Relaxed point defects in PbTeO3 (C2/c)

Each is one defect in a periodic cell, named by the atoms that it adds and removes. Nearby atoms may have rearranged, and its site needn't be the most stable one. Unless it was free, the lattice is the bulk crystal's, which may come from another functional.

One O vacancy (O71Pb24Te24, charge +2), loosely relaxed in r2SCAN:
119
Lattice="0 9.3868 0 13.3687 2.3467 -0.052 5.3447 0 -17.4135" pbc="T T T"
Pb 6.867 1.132 -16.616
O 17.891 3.158 -16.585
Pb 6.802 5.737 -16.628
O 17.783 8.503 -16.424
O 15.186 2.984 -16.108
Pb 14.05 5.929 -15.981
Pb 13.754 10.636 -16.03
Te 10.322 3.294 -15.855
Te 10.334 7.849 -15.843
O 15.088 7.973 -15.811
O 9.668 1.54 -15.699
O 12.171 2.956 -15.733
O 9.512 6.18 -15.667
O 12.127 7.33 -15.674
O 7.126 3.821 -15.321
O 16.479 5.283 -15.226
O 7.464 8.756 -15.15
Te 16.736 3.433 -15.125
Te 16.733 8.127 -14.938
O 16.387 9.925 -14.299
O 6.052 1.617 -14.084
O 6.372 6.352 -14.13
O 10.193 3.697 -14.018
O 10.247 8.376 -14.023
Te 6.091 3.459 -13.795
Te 6.253 8.193 -13.825
O 13.912 5.838 -13.666
O 13.804 10.623 -13.725
Pb 9.082 0.935 -13.456
Pb 8.946 5.628 -13.288
Pb 12.409 3.416 -13.001
Pb 12.459 7.883 -12.999
O 7.555 3.556 -12.595
Te 15.262 10.393 -12.574
Te 15.321 5.756 -12.402
O 7.533 8.289 -12.437
O 11.212 1.4 -12.206
O 11.238 6.001 -12.217
O 15.32 3.914 -12.101
O 15.138 8.609 -12.085
O 5.052 2.905 -11.063
Te 4.698 1.059 -11.031
Te 4.685 5.655 -11.023
O 13.759 10.967 -10.959
O 14.251 6.103 -10.898
O 4.979 7.522 -10.898
O 12.099 8.641 -10.594
O 11.886 3.874 -10.519
O 9.266 5.079 -10.543
Te 11.939 10.499 -10.498
Te 11.064 5.55 -10.388
Pb 7.497 3.422 -10.314
O 6.356 5.363 -10.206
Pb 7.179 7.932 -10.222
O 6.252 0.633 -10.06
Pb 14.551 3.614 -9.585
O 3.541 0.962 -9.549
O 3.604 5.386 -9.53
Pb 14.603 7.935 -9.507
O 15.141 5.996 -7.958
O 15.18 11.036 -8.005
Pb 4.148 8.383 -7.878
Pb 4.232 3.428 -7.772
O 12.432 6.313 -7.455
O 12.442 11.103 -7.547
Pb 11.266 8.256 -7.283
Pb 11.192 3.575 -7.148
Te 7.629 1.471 -7.042
Te 7.632 6.189 -7.047
O 6.837 3.165 -6.945
O 9.433 6.673 -6.877
O 6.837 7.878 -6.947
O 13.794 8.81 -6.851
O 9.434 1.926 -6.832
O 4.402 0.867 -6.577
Te 14 10.653 -6.596
O 4.557 5.373 -6.513
Te 13.989 5.975 -6.454
O 13.667 4.133 -6.33
O 3.435 7.737 -5.566
O 3.338 3.044 -5.362
O 7.483 5.739 -5.215
Te 3.385 5.907 -5.158
O 7.447 10.39 -5.224
Te 3.322 1.196 -5.067
O 11.302 8.227 -4.99
O 11.234 3.308 -4.884
Pb 6.261 3.834 -4.54
Pb 6.266 8.44 -4.544
Pb 9.747 6.203 -4.218
Pb 9.672 10.765 -4.178
O 4.744 1.044 -3.837
O 4.705 5.852 -3.811
Te 12.7 3.521 -3.716
Te 12.585 8.257 -3.601
O 8.497 3.337 -3.518
O 8.512 8.086 -3.51
O 12.626 5.378 -3.442
O 12.522 10.074 -3.151
O 2.266 1.791 -2.255
Te 2.003 3.651 -2.277
O 11.381 7.67 -2.294
Te 1.956 8.312 -2.198
O 11.698 3.251 -2.132
O 2.209 6.464 -2.075
O 6.569 4.415 -1.933
O 9.23 5.491 -1.848
O 6.517 8.896 -1.825
Te 8.334 3.848 -1.711
Te 8.34 8.503 -1.668
O 9.051 10.228 -1.739
Pb 4.742 1.216 -1.562
Pb 4.698 5.967 -1.525
O 3.552 4.009 -1.277
O 3.55 8.711 -1.288
Pb 11.792 5.664 -1.102
O 0.788 3.83 -0.841
Pb 11.838 10.7 -0.821
O 0.834 8.571 -0.709

One O vacancy (O71Pb24Te24, charge +1, atomic moments summing to 0.7 μB), loosely relaxed in r2SCAN:
119
Lattice="0 9.3868 0 13.3687 2.3467 -0.052 5.3447 0 -17.4135" pbc="T T T"
O 17.897 7.909 -16.787
Pb 6.852 5.617 -16.723
Pb 6.877 1.226 -16.578
O 17.887 3.291 -16.577
O 15.198 7.734 -16.155
O 15.16 3.053 -16.094
Pb 14.056 10.445 -15.961
Pb 13.995 5.854 -15.915
Te 10.386 3.185 -15.784
Te 10.494 7.934 -15.806
O 9.851 6.189 -15.688
O 9.529 1.516 -15.613
O 12.161 2.649 -15.572
O 12.322 7.618 -15.551
O 7.06 3.729 -15.348
Te 16.809 8.115 -15.266
O 16.515 9.965 -15.302
Te 16.713 3.418 -15.104
O 16.407 5.269 -15.076
O 7.452 8.819 -15.089
O 6.228 6.364 -14.341
O 6.061 1.621 -13.964
O 10.225 3.679 -13.974
O 10.263 8.394 -13.979
Te 6.186 8.166 -13.863
Te 6.063 3.476 -13.772
O 13.971 10.518 -13.654
O 13.907 6.024 -13.641
Pb 8.967 0.864 -13.41
Pb 9.032 5.664 -13.359
Pb 12.46 3.193 -12.968
Pb 12.454 7.997 -12.872
O 7.539 3.658 -12.601
O 7.451 8.101 -12.456
Te 15.303 5.825 -12.383
Te 15.375 10.494 -12.378
O 11.192 6.086 -12.231
O 11.204 10.69 -12.182
O 15.254 3.973 -12.134
O 15.445 8.662 -12.008
O 5.091 2.918 -11.064
Te 4.715 1.081 -11.03
Te 4.617 5.675 -11.011
O 14.238 10.948 -10.954
O 14.185 6.188 -10.914
O 4.898 7.541 -10.843
O 11.712 3.829 -10.599
O 9.189 5.211 -10.61
Te 11.02 5.556 -10.427
Pb 7.496 3.499 -10.331
O 11.815 8.63 -10.343
Te 11.344 10.444 -10.298
O 6.295 5.398 -10.161
Pb 7.151 7.872 -10.212
O 6.261 0.622 -10.075
Pb 14.529 3.477 -9.653
O 3.541 0.982 -9.553
O 3.559 5.364 -9.503
Pb 14.563 8.004 -9.491
O 15.169 11.045 -7.98
O 15.143 6.132 -7.904
Pb 4.142 8.431 -7.874
Pb 4.181 3.448 -7.79
O 12.409 11.127 -7.543
O 12.409 6.313 -7.414
Pb 11.206 8.22 -7.275
Pb 11.212 3.654 -7.134
Te 7.637 1.513 -7.042
Te 7.62 6.16 -7.026
O 6.821 3.191 -6.906
O 9.441 6.578 -6.896
O 6.881 7.877 -6.94
O 13.765 8.826 -6.858
O 9.429 2.007 -6.832
O 4.378 0.907 -6.573
Te 13.961 10.663 -6.595
O 4.596 5.356 -6.484
Te 13.98 6.012 -6.417
O 13.7 4.16 -6.328
O 3.459 7.742 -5.57
O 3.298 3.052 -5.317
O 7.474 5.74 -5.187
Te 3.401 5.916 -5.161
O 7.465 10.394 -5.232
Te 3.304 1.202 -5.044
O 11.279 8.244 -4.976
O 11.232 3.383 -4.874
Pb 6.28 8.443 -4.552
Pb 6.245 3.83 -4.53
Pb 9.686 10.803 -4.171
Pb 9.747 6.181 -4.147
O 4.759 1.051 -3.845
O 4.691 5.867 -3.791
Te 12.692 3.559 -3.685
Te 12.553 8.271 -3.586
O 8.485 3.36 -3.495
O 8.501 8.083 -3.51
O 12.682 5.412 -3.441
O 12.484 10.085 -3.137
O 2.278 1.778 -2.409
Te 2.005 3.632 -2.355
O 11.328 7.661 -2.308
Te 1.945 8.295 -2.187
O 11.661 3.291 -2.125
O 2.16 6.445 -2.027
O 6.553 4.369 -1.859
O 9.185 5.518 -1.814
O 6.52 8.918 -1.833
O 9.062 10.24 -1.777
Te 8.34 3.849 -1.679
Te 8.345 8.522 -1.671
Pb 4.751 1.2 -1.576
Pb 4.698 5.929 -1.494
O 3.562 3.96 -1.349
O 3.563 8.691 -1.319
Pb 11.81 5.801 -0.956
O 0.842 3.741 -0.869
Pb 11.851 10.788 -0.792
O 0.837 8.615 -0.702

One Pb vacancy (O72Pb23Te24, charge -2), loosely relaxed in r2SCAN:
119
Lattice="0 9.3868 0 13.3687 2.3467 -0.052 5.3447 0 -17.4135" pbc="T T T"
Pb 6.921 0.893 -16.663
O 17.904 3.122 -16.704
Pb 6.939 5.936 -16.693
O 17.906 8.028 -16.616
O 15.161 2.976 -16.136
O 15.21 7.766 -16.098
Pb 14.032 5.861 -15.972
Pb 13.967 10.435 -15.939
Te 10.376 3.077 -15.834
O 9.787 6.216 -15.788
Te 10.47 7.96 -15.832
O 9.568 1.419 -15.588
O 12.169 2.601 -15.559
O 12.289 7.571 -15.571
O 7.242 3.963 -15.35
O 16.473 5.243 -15.364
Te 16.756 3.395 -15.241
O 7.105 8.342 -15.237
Te 16.788 8.08 -15.105
O 16.474 9.926 -14.989
O 6.221 1.62 -14.21
O 10.217 3.662 -14.035
O 10.211 8.329 -13.985
Te 6.133 3.465 -13.924
O 5.934 6.242 -13.9
O 13.962 5.925 -13.692
Te 6.034 8.092 -13.714
O 13.914 10.598 -13.644
Pb 9.013 5.603 -13.432
Pb 8.957 10.214 -13.272
Pb 12.401 3.204 -12.926
Pb 12.455 7.916 -12.907
O 7.482 3.614 -12.601
O 7.511 8.189 -12.516
Te 15.293 5.805 -12.355
Te 15.362 10.489 -12.431
O 11.21 5.979 -12.299
O 11.19 10.67 -12.234
O 15.381 8.643 -12.147
O 15.217 3.972 -12.025
O 4.99 7.569 -11.094
Te 4.685 1.05 -10.987
Te 4.664 5.72 -11.046
O 14.126 6.326 -10.984
O 4.97 2.901 -10.909
O 14.279 10.828 -10.92
O 9.175 5.176 -10.689
O 11.687 3.804 -10.559
O 9.238 9.71 -10.58
Te 10.997 5.536 -10.469
O 11.818 8.514 -10.522
Te 11.03 10.204 -10.404
Pb 7.417 3.467 -10.319
Pb 7.414 8.077 -10.251
O 6.292 0.654 -10.104
O 6.241 5.376 -10.073
Pb 14.54 8.18 -9.605
O 3.547 0.81 -9.518
Pb 14.592 3.284 -9.543
O 3.525 5.62 -9.55
O 15.154 6.329 -8.001
O 15.196 10.859 -7.904
Pb 4.215 3.716 -7.818
Pb 4.302 8.16 -7.673
O 12.394 6.388 -7.464
O 12.442 11.048 -7.48
Pb 11.277 3.573 -7.216
Pb 11.203 8.294 -7.227
Te 7.534 1.48 -6.949
O 9.368 1.886 -6.878
O 6.818 3.204 -6.868
Te 7.501 6.253 -6.912
O 9.318 6.744 -6.851
O 13.745 4.145 -6.774
O 6.722 7.935 -6.7
O 4.595 0.776 -6.571
Te 13.999 5.994 -6.56
O 4.52 5.573 -6.495
O 13.713 8.845 -6.479
Te 13.993 10.691 -6.47
O 3.371 3.084 -5.618
O 3.475 7.778 -5.371
Te 3.413 1.252 -5.189
O 7.425 1.127 -5.087
O 7.471 5.692 -5.117
O 11.377 3.38 -4.955
Te 3.347 5.93 -5.016
O 11.242 8.153 -4.98
Pb 6.298 3.706 -4.395
Pb 9.741 6.168 -4.241
Pb 9.779 10.792 -4.216
Pb 6.176 8.704 -4.14
O 4.633 1.256 -3.799
O 4.695 5.727 -3.71
Te 12.625 8.314 -3.685
Te 12.661 3.615 -3.583
O 8.636 8.123 -3.554
O 8.633 3.399 -3.537
O 12.478 10.159 -3.407
O 12.479 5.457 -3.349
O 1.977 6.629 -3.026
O 11.441 7.925 -2.256
Te 2.204 8.345 -2.309
O 11.502 3.148 -2.193
Te 2.021 3.734 -2.18
O 6.727 4.208 -1.792
O 9.24 5.563 -1.821
O 9.234 10.252 -1.822
Te 8.555 3.819 -1.696
Te 8.61 8.475 -1.687
O 6.773 8.745 -1.708
O 1.618 2.019 -1.602
Pb 4.985 5.924 -1.405
O 0.691 4.598 -1.172
O 3.625 7.941 -1.189
O 3.38 4.283 -1.003
Pb 11.877 10.594 -0.953
Pb 11.901 6.106 -0.926
O 0.909 8.373 -0.911

One Pb vacancy (O72Pb23Te24, charge -1, atomic moments summing to 0.9 μB), loosely relaxed in r2SCAN:
119
Lattice="0 9.3868 0 13.3687 2.3467 -0.052 5.3447 0 -17.4135" pbc="T T T"
O 17.89 3.086 -16.705
Pb 7.017 6.012 -16.747
Pb 6.923 0.899 -16.596
O 17.949 8.016 -16.603
O 15.244 7.75 -16.202
O 15.139 2.964 -16.135
Pb 14.031 5.879 -15.953
Pb 13.984 10.39 -15.939
Te 10.341 3.049 -15.816
Te 10.487 7.999 -15.784
O 9.829 6.244 -15.748
O 9.472 1.42 -15.571
O 12.11 2.496 -15.541
O 12.317 7.649 -15.536
O 16.459 5.247 -15.428
Te 16.732 3.402 -15.254
O 7.337 4.062 -15.313
O 7.03 8.29 -15.235
Te 16.781 8.071 -15.135
O 16.464 9.917 -15.024
O 6.264 1.664 -14.312
Te 6.171 3.507 -13.963
O 10.213 3.652 -14.021
O 10.205 8.35 -13.944
O 5.836 6.241 -13.782
O 14.009 5.993 -13.672
Te 5.983 8.09 -13.68
O 13.918 10.548 -13.64
Pb 9.027 5.601 -13.43
Pb 8.944 10.227 -13.213
Pb 12.404 3.167 -12.946
Pb 12.462 7.95 -12.855
O 7.459 3.6 -12.583
O 7.478 8.214 -12.505
Te 15.355 10.483 -12.412
Te 15.309 5.821 -12.313
O 11.225 5.985 -12.292
O 11.199 10.658 -12.207
O 15.398 8.644 -12.091
O 15.195 3.981 -12.002
Te 4.716 1.053 -10.968
Te 4.663 5.723 -11
O 4.978 7.577 -11.046
O 14.145 6.315 -10.934
O 14.249 10.847 -10.924
O 4.961 2.896 -10.778
O 9.201 5.146 -10.687
O 11.739 3.803 -10.564
O 9.24 9.704 -10.565
Te 11.02 5.523 -10.468
O 11.833 8.534 -10.449
Te 11.027 10.216 -10.37
Pb 7.436 3.493 -10.298
Pb 7.43 8.049 -10.249
O 6.269 5.397 -10.063
O 6.267 0.609 -10.016
O 3.512 0.718 -9.568
Pb 14.547 3.321 -9.604
O 3.554 5.634 -9.475
Pb 14.56 8.169 -9.541
O 15.181 6.32 -7.912
Pb 4.258 8.277 -7.881
O 15.23 10.824 -7.925
Pb 4.242 3.681 -7.765
O 12.488 11.084 -7.527
O 12.398 6.323 -7.4
Pb 11.343 3.623 -7.206
Pb 11.229 8.248 -7.238
Te 7.595 1.527 -6.998
O 6.854 3.238 -6.893
Te 7.451 6.23 -6.878
O 9.277 6.669 -6.868
O 9.412 1.951 -6.838
O 4.511 0.864 -6.731
O 13.799 4.141 -6.639
O 13.667 8.803 -6.621
Te 14.013 5.999 -6.478
O 6.729 7.95 -6.549
Te 14.002 10.639 -6.511
O 4.707 5.48 -6.391
O 3.699 7.846 -5.461
O 3.471 3.038 -5.449
Te 3.416 1.177 -5.24
O 7.408 1.122 -5.15
O 7.479 5.639 -5.103
Te 3.487 6.031 -5.015
O 11.232 8.104 -4.992
O 11.391 3.375 -4.944
Pb 6.274 3.741 -4.402
Pb 9.795 6.068 -4.292
Pb 6.259 8.651 -4.334
Pb 9.787 10.835 -4.221
O 4.727 0.971 -3.912
O 4.804 5.926 -3.67
O 8.613 8.059 -3.688
O 8.634 3.425 -3.568
Te 12.67 3.612 -3.559
Te 12.552 8.318 -3.641
O 12.493 5.458 -3.371
O 12.367 10.16 -3.414
O 1.997 6.787 -3.201
O 11.32 7.902 -2.26
Te 2.22 8.38 -2.259
O 11.466 3.153 -2.198
Te 1.99 3.81 -2.184
O 6.621 8.431 -1.965
O 9.211 5.585 -1.851
O 8.939 10.195 -1.909
O 6.718 4.189 -1.827
Te 8.512 8.38 -1.83
Te 8.547 3.833 -1.723
O 1.555 2.134 -1.531
O 0.654 4.776 -1.269
Pb 5.057 5.978 -1.346
O 3.346 4.394 -1.021
O 3.459 7.783 -1.011
O 0.809 8.362 -0.984
Pb 11.939 6.15 -0.889
Pb 11.856 10.644 -0.918

One interstitial O atom (O73Pb24Te24, charge -2), loosely relaxed in r2SCAN:
121
Lattice="0 9.3868 0 13.3687 2.3467 -0.052 5.3447 0 -17.4135" pbc="T T T"
Pb 6.878 1.084 -16.73
O 17.972 3.284 -16.655
O 15.382 2.834 -16.621
Pb 6.821 5.589 -16.569
O 17.87 7.613 -16.616
O 15.14 7.621 -16.318
Pb 13.89 5.744 -15.951
Te 10.361 3.271 -15.754
Te 10.299 7.85 -15.785
O 9.836 1.477 -15.677
O 16.576 9.919 -15.662
Pb 13.926 10.556 -15.748
O 9.548 6.14 -15.64
O 12.11 7.4 -15.645
O 12.217 3.068 -15.546
Te 16.624 3.308 -15.274
O 7.069 3.705 -15.252
O 16.237 5.138 -15.253
Te 16.618 8.096 -15.274
O 7.285 8.721 -15.235
O 6.197 6.347 -14.254
O 14.526 2.405 -14.005
O 10.126 8.32 -13.966
O 10.08 3.662 -13.94
Te 6.113 8.182 -13.881
O 6.007 1.595 -13.788
Te 5.989 3.446 -13.73
O 13.898 5.863 -13.663
O 14.571 9.181 -13.64
Pb 9.009 0.934 -13.353
Pb 8.967 5.606 -13.221
Pb 12.596 3.359 -12.929
Pb 12.408 7.918 -12.881
Te 15.417 10.496 -12.573
O 7.38 3.725 -12.483
O 7.402 8.276 -12.514
Te 15.305 5.98 -12.4
O 11.293 10.675 -12.396
O 11.185 5.943 -12.179
O 15.402 4.224 -11.808
O 14.066 11.073 -11.354
O 15.866 9.034 -11.294
O 14.116 6.585 -11.086
Te 4.688 1.08 -10.944
O 4.911 2.938 -10.818
Te 4.622 5.895 -10.825
O 9.288 9.905 -10.707
O 5.057 7.708 -10.57
O 9.238 5.099 -10.478
O 11.849 8.616 -10.518
Te 11.103 10.33 -10.542
O 11.873 3.921 -10.309
Te 11.039 5.591 -10.334
Pb 7.387 3.516 -10.202
Pb 7.438 8.186 -10.227
O 6.277 0.742 -9.985
O 6.256 5.423 -9.929
Pb 14.52 3.341 -9.684
O 3.538 0.815 -9.463
Pb 14.602 8.255 -9.511
O 3.617 5.471 -9.271
O 15.214 6.078 -7.986
O 15.169 10.762 -8.039
Pb 4.208 3.569 -7.945
Pb 4.213 8.34 -7.941
O 12.466 6.272 -7.443
O 12.457 10.955 -7.449
Pb 11.305 3.514 -7.271
Pb 11.326 8.23 -7.256
Te 7.693 1.452 -7.06
Te 7.681 6.157 -7.074
O 6.94 7.873 -6.991
O 9.517 1.819 -6.882
O 7.002 3.185 -6.923
O 9.493 6.585 -6.878
O 13.774 4.027 -6.609
O 4.523 0.796 -6.506
Te 14.054 5.878 -6.519
O 13.775 8.764 -6.495
Te 14.057 10.617 -6.518
O 4.617 5.343 -6.43
O 3.389 7.676 -5.478
O 3.341 3.006 -5.3
O 7.496 5.745 -5.229
O 7.511 10.381 -5.232
Te 3.385 1.16 -5.059
Te 3.397 5.85 -5.101
O 11.262 3.412 -4.975
O 11.252 8.086 -4.97
Pb 6.258 3.81 -4.62
Pb 6.304 8.457 -4.575
Pb 9.741 6.138 -4.188
Pb 9.746 10.829 -4.171
O 4.781 1.035 -3.79
O 4.725 5.824 -3.756
Te 12.625 8.236 -3.673
Te 12.604 3.513 -3.65
O 8.483 3.367 -3.547
O 8.533 8.077 -3.519
O 12.613 10.082 -3.454
O 12.67 5.362 -3.401
O 2.241 1.716 -2.275
O 11.39 3.185 -2.259
Te 1.951 3.567 -2.311
Te 1.973 8.282 -2.254
O 11.478 7.802 -2.245
O 2.185 6.427 -2.097
O 6.489 4.241 -1.896
O 6.54 8.939 -1.9
O 9.029 5.549 -1.835
O 9.092 10.238 -1.797
Te 8.308 3.827 -1.717
Te 8.356 8.524 -1.682
Pb 4.763 1.183 -1.513
Pb 4.683 5.863 -1.483
O 3.522 3.93 -1.338
O 3.573 8.655 -1.332
Pb 11.787 5.939 -0.856
O 0.805 3.718 -0.823
O 0.839 8.628 -0.797
Pb 11.686 10.801 -0.716

One interstitial O atom (O73Pb24Te24, charge -1, atomic moments summing to 0.9 μB), loosely relaxed in r2SCAN:
121
Lattice="0 9.3868 0 13.3687 2.3467 -0.052 5.3447 0 -17.4135" pbc="T T T"
Pb 6.879 1.088 -16.717
O 17.89 7.676 -16.655
O 15.347 2.855 -16.596
O 17.958 3.256 -16.604
Pb 6.84 5.552 -16.592
O 15.17 7.577 -16.378
Pb 13.943 5.717 -15.96
Te 10.331 3.269 -15.755
Pb 13.855 10.594 -15.807
O 9.832 1.469 -15.663
Te 10.357 7.893 -15.7
O 12.195 3.091 -15.579
O 9.657 6.174 -15.587
O 16.469 9.906 -15.599
O 12.184 7.486 -15.434
O 7.05 3.665 -15.257
Te 16.625 8.074 -15.313
Te 16.601 3.28 -15.246
O 16.203 5.116 -15.2
O 7.363 8.733 -15.217
O 6.24 6.339 -14.269
O 14.444 2.334 -14.001
O 10.071 3.657 -13.936
Te 6.151 8.175 -13.902
O 10.202 8.371 -13.878
O 5.99 1.573 -13.759
Te 5.972 3.424 -13.728
O 13.924 5.98 -13.663
O 14.304 9.13 -13.556
Pb 8.997 0.977 -13.313
Pb 8.929 5.584 -13.205
Pb 12.582 3.392 -12.954
Pb 12.438 7.824 -12.949
Te 15.296 10.433 -12.558
O 11.336 1.361 -12.458
O 7.38 3.712 -12.499
O 7.415 8.268 -12.512
Te 15.335 5.984 -12.371
O 11.239 5.963 -12.221
O 15.374 4.205 -11.861
O 15.809 8.981 -11.312
O 14.034 11.086 -11.303
O 14.117 6.553 -11.069
Te 4.679 1.073 -10.977
O 4.921 2.934 -10.891
Te 4.622 5.887 -10.832
O 11.993 8.593 -10.763
O 9.404 9.859 -10.753
O 9.27 5.087 -10.587
O 5.042 7.705 -10.583
Te 11.212 10.308 -10.629
Te 11.059 5.585 -10.365
O 11.875 3.913 -10.343
Pb 7.366 3.501 -10.218
Pb 7.41 8.171 -10.231
O 6.291 0.754 -10.047
O 6.275 5.432 -9.97
Pb 14.532 3.37 -9.658
O 3.548 0.843 -9.477
Pb 14.612 8.217 -9.481
O 3.626 5.458 -9.278
O 15.214 6.063 -7.979
O 15.158 10.787 -8.048
Pb 4.209 3.543 -7.904
Pb 4.2 8.349 -7.926
O 12.468 6.278 -7.455
O 12.446 10.967 -7.448
Pb 11.289 3.518 -7.247
Pb 11.325 8.231 -7.248
Te 7.689 1.461 -7.055
Te 7.678 6.169 -7.07
O 6.926 7.879 -6.994
O 9.51 1.839 -6.859
O 6.982 3.187 -6.93
O 9.489 6.604 -6.877
O 13.764 4.031 -6.592
O 4.493 0.811 -6.515
Te 14.046 5.882 -6.513
O 13.774 8.775 -6.503
Te 14.049 10.629 -6.524
O 4.613 5.334 -6.423
O 3.396 7.68 -5.499
O 3.327 3.008 -5.301
O 7.494 5.753 -5.226
O 7.498 10.385 -5.231
Te 3.37 1.162 -5.052
Te 3.393 5.857 -5.102
O 11.26 3.409 -4.952
O 11.254 8.099 -4.984
Pb 6.255 3.819 -4.61
Pb 6.299 8.455 -4.569
Pb 9.735 6.143 -4.187
Pb 9.734 10.824 -4.175
O 4.775 1.031 -3.792
O 4.713 5.838 -3.749
Te 12.619 8.248 -3.675
Te 12.616 3.508 -3.643
O 8.489 3.375 -3.545
O 8.531 8.082 -3.521
O 12.671 5.359 -3.378
O 12.581 10.087 -3.41
O 2.252 1.722 -2.274
Te 1.966 3.574 -2.31
O 11.46 7.777 -2.268
O 11.427 3.19 -2.224
Te 1.977 8.284 -2.216
O 2.183 6.431 -2.043
O 6.492 4.266 -1.906
O 6.538 8.932 -1.885
O 9.053 5.539 -1.81
O 9.094 10.237 -1.785
Te 8.303 3.826 -1.717
Te 8.358 8.523 -1.683
Pb 4.769 1.191 -1.519
Pb 4.687 5.876 -1.477
O 3.528 3.939 -1.324
O 3.565 8.671 -1.278
Pb 11.79 5.915 -0.911
O 0.812 3.72 -0.825
O 0.824 8.637 -0.775
Pb 11.694 10.791 -0.73

One interstitial Pb atom (O72Pb25Te24, charge +4), loosely relaxed in r2SCAN:
121
Lattice="0 9.3868 0 13.3687 2.3467 -0.052 5.3447 0 -17.4135" pbc="T T T"
Pb 12.58 7.081 -17.405
Pb 6.872 1.212 -16.629
O 17.91 3.335 -16.643
Pb 6.589 5.58 -16.57
O 17.547 7.586 -16.588
O 15.269 2.823 -16.099
O 14.711 7.307 -16.008
Pb 14.104 4.813 -15.801
Pb 13.907 10.356 -15.84
O 11.571 8.133 -15.746
Te 10.271 3.322 -15.593
Te 9.664 8.125 -15.629
O 9.586 1.619 -15.488
O 9.37 6.279 -15.523
O 6.88 3.689 -15.295
O 16.051 9.662 -15.269
O 12.135 2.958 -15.244
Te 16.339 7.809 -15.171
Te 16.889 3.186 -15.088
O 7.127 8.735 -15.106
O 16.266 4.961 -14.898
O 6.18 6.271 -14.126
O 5.654 1.616 -13.954
Te 5.98 8.091 -13.759
O 9.828 8.413 -13.758
Te 5.821 3.481 -13.743
O 10.189 3.766 -13.745
O 13.567 4.831 -13.503
O 13.827 11.046 -13.498
Pb 8.638 0.948 -13.062
Pb 8.776 5.72 -13.113
Pb 12.226 3.102 -12.981
Pb 12.124 8.124 -12.986
O 7.302 3.579 -12.58
Te 14.954 5.574 -12.355
O 7.304 8.292 -12.429
O 11.121 6.149 -12.326
O 11.193 10.673 -12.3
Te 15.158 10.519 -12.173
O 14.872 8.685 -12.123
O 15.45 3.926 -11.685
O 4.864 2.96 -10.982
O 11.903 3.788 -10.993
Te 4.618 5.787 -10.983
O 13.859 6.128 -10.958
Te 4.571 1.102 -10.936
O 4.888 7.639 -10.842
O 11.625 8.52 -10.665
O 14.075 10.936 -10.723
O 9.338 5.032 -10.614
Te 11.136 5.51 -10.567
O 9.172 9.953 -10.638
Te 11.001 10.26 -10.42
Pb 7.319 3.428 -10.267
O 6.23 0.801 -10.068
Pb 7.264 8.203 -10.132
O 6.176 5.388 -10.023
O 3.401 5.533 -9.579
Pb 14.431 7.994 -9.563
O 3.565 0.923 -9.344
Pb 14.589 3.407 -9.329
Pb 4.272 3.631 -7.981
O 15.235 6.143 -8.045
Pb 4.271 8.295 -7.851
O 15.298 10.962 -7.892
O 12.56 6.344 -7.419
O 12.544 11.097 -7.379
Pb 11.442 3.712 -7.299
Te 7.772 1.613 -7.229
Pb 11.394 8.271 -7.248
O 9.551 2.171 -7.091
O 6.924 3.273 -7.095
Te 7.784 6.218 -7.097
O 7.062 7.95 -6.98
O 9.607 6.601 -6.847
O 13.87 8.808 -6.677
O 4.643 5.498 -6.619
Te 14.171 6.016 -6.493
Te 14.118 10.652 -6.457
O 4.827 0.684 -6.441
O 13.895 4.158 -6.445
O 3.561 3.036 -5.599
O 3.537 7.738 -5.455
O 7.679 1.132 -5.396
O 7.576 5.806 -5.269
Te 3.473 5.889 -5.212
Te 3.603 1.229 -5.124
O 11.384 3.693 -5.003
O 11.403 8.192 -4.987
Pb 6.359 3.81 -4.678
Pb 6.505 8.615 -4.742
Pb 9.935 1.624 -4.504
Pb 9.813 6.149 -4.316
Te 12.892 3.631 -3.851
O 4.77 5.689 -3.85
O 4.964 1.305 -3.804
O 8.66 3.483 -3.673
Te 12.821 8.305 -3.748
O 8.713 8.221 -3.587
O 13.057 5.456 -3.476
O 12.744 10.136 -3.341
O 2.413 1.779 -2.283
O 11.866 3.335 -2.289
Te 2.02 3.621 -2.29
O 11.746 7.775 -2.305
Te 2.2 8.352 -2.272
O 9.669 10.468 -2.126
O 2.358 6.485 -2.028
O 6.598 4.148 -1.924
Te 9.254 8.677 -1.851
Te 8.431 3.805 -1.829
O 9.102 5.562 -1.795
Pb 4.737 1.483 -1.568
Pb 4.649 5.87 -1.618
O 3.841 8.735 -1.436
O 3.585 3.938 -1.248
Pb 11.863 5.788 -1.054
O 7.527 8.995 -1.082
Pb 12.056 10.811 -1.053
O 0.865 3.679 -0.802
O 1.069 8.733 -0.821
